Relaxed crystal structures

Na2BiSbO6 (R3), relaxed in HSE06:
{"group": "R3", "cell": {"a": 5.437, "c": 16.06}, "sites": [["Na", "3a", 0, 0, 0.358], ["Na", "3a", 0, 0, 0.6341], ["Bi", "3a", 0, 0, 0.1556], ["Sb", "3a", 0, 0, 0.8365], ["O", "9b", 0.3346, 0.0529, 0.2346], ["O", "9b", 0.3592, 0.3014, 0.0928]]}

K4Bi3SbO12 (R3), relaxed in HSE06:
{"group": "R3", "cell": {"a": 5.596, "c": 36.826}, "sites": [["K", "3a", 0, 0, 0.1803], ["K", "3a", 0, 0, 0.3184], ["K", "3a", 0, 0, 0.6791], ["K", "3a", 0, 0, 0.8202], ["Bi", "3a", 0, 0, 0.0809], ["Bi", "3a", 0, 0, 0.4183], ["Bi", "3a", 0, 0, 0.5812], ["Sb", "3a", 0, 0, 0.9179], ["O", "9b", 0.6744, 0.9411, 0.1156], ["O", "9b", 0.6589, 0.7246, 0.0504], ["O", "9b", 0.6595, 0.9273, 0.6145], ["O", "9b", 0.6469, 0.722, 0.5517]]}

K8Bi7SbO24 (R3), relaxed in HSE06:
{"group": "R3", "cell": {"a": 11.262, "c": 18.416}, "sites": [["K", "3a", 0, 0, 0.3607], ["K", "9b", 0.4993, 0.0011, 0.3602], ["K", "3a", 0, 0, 0.6398], ["K", "9b", 0.5008, -0.002, 0.639], ["Bi", "3a", 0, 0, 0.1625], ["Bi", "9b", 0.502, 0.0052, 0.1624], ["Sb", "3a", 0, 0, 0.8359], ["Bi", "9b", 0.5009, 0.001, 0.8375], ["O", "9b", 0.3394, 0.4678, 0.232], ["O", "9b", 0.8274, 0.4648, 0.2285], ["O", "9b", 0.3379, 0.9701, 0.232], ["O", "9b", 0.8369, 0.9694, 0.2317], ["O", "9b", 0.3314, 0.3646, 0.1012], ["O", "9b", 0.8207, 0.3565, 0.1039], ["O", "9b", 0.3309, 0.8668, 0.1015], ["O", "9b", 0.8289, 0.8647, 0.1013]]}

Ba2YBiO6 (Fm-3m), relaxed in HSE06:
{"group": "Fm-3m", "cell": {"a": 8.575}, "sites": [["Ba", "8c", 0.25, 0.25, 0.25], ["Y", "4b", 0.5, 0.5, 0.5], ["Bi", "4a", 0, 0, 0], ["O", "24e", 0.2421, 0, 0]]}

Na8Bi7SbO24 (R3), relaxed in HSE06:
{"group": "R3", "cell": {"a": 11.061, "c": 16.104}, "sites": [["Na", "3a", 0, 0, 0.3621], ["Na", "9b", 0.4989, -0.0009, 0.3623], ["Na", "3a", 0, 0, 0.6385], ["Na", "9b", 0.4989, -0.0041, 0.6378], ["Bi", "3a", 0, 0, 0.1582], ["Bi", "9b", 0.5021, 0.0046, 0.1584], ["Sb", "3a", 0, 0, 0.8389], ["Bi", "9b", 0.5004, 0.0008, 0.8425], ["O", "9b", 0.3427, 0.4788, 0.2404], ["O", "9b", 0.8301, 0.4734, 0.2361], ["O", "9b", 0.3415, 0.9811, 0.2404], ["O", "9b", 0.8405, 0.9811, 0.2397], ["O", "9b", 0.3268, 0.353, 0.094], ["O", "9b", 0.8184, 0.3483, 0.0958], ["O", "9b", 0.3277, 0.8551, 0.0945], ["O", "9b", 0.8254, 0.8524, 0.0942]]}

Na8Bi7SbO24 (R3), relaxed in HSE06:
{"group": "R3", "cell": {"a": 5.529, "c": 64.407}, "sites": [["Na", "3a", 0, 0, 0.0905], ["Na", "3a", 0, 0, 0.1597], ["Na", "3a", 0, 0, 0.3411], ["Na", "3a", 0, 0, 0.4089], ["Na", "3a", 0, 0, 0.5906], ["Na", "3a", 0, 0, 0.6601], ["Na", "3a", 0, 0, 0.8403], ["Na", "3a", 0, 0, 0.91], ["Bi", "3a", 0, 0, 0.0399], ["Bi", "3a", 0, 0, 0.29], ["Bi", "3a", 0, 0, 0.5396], ["Bi", "3a", 0, 0, 0.7893], ["Bi", "3a", 0, 0, 0.2107], ["Bi", "3a", 0, 0, 0.4604], ["Bi", "3a", 0, 0, 0.961], ["Sb", "3a", 0, 0, 0.7101], ["O", "9b", 0.3353, 0.0553, 0.0594], ["O", "9b", 0.3588, 0.2974, 0.0243], ["O", "9b", 0.3185, 0.0389, 0.3104], ["O", "9b", 0.3483, 0.2954, 0.2739], ["O", "9b", 0.3182, 0.0381, 0.5601], ["O", "9b", 0.3484, 0.2953, 0.5236], ["O", "9b", 0.3181, 0.0379, 0.8098], ["O", "9b", 0.3487, 0.2957, 0.7733]]}
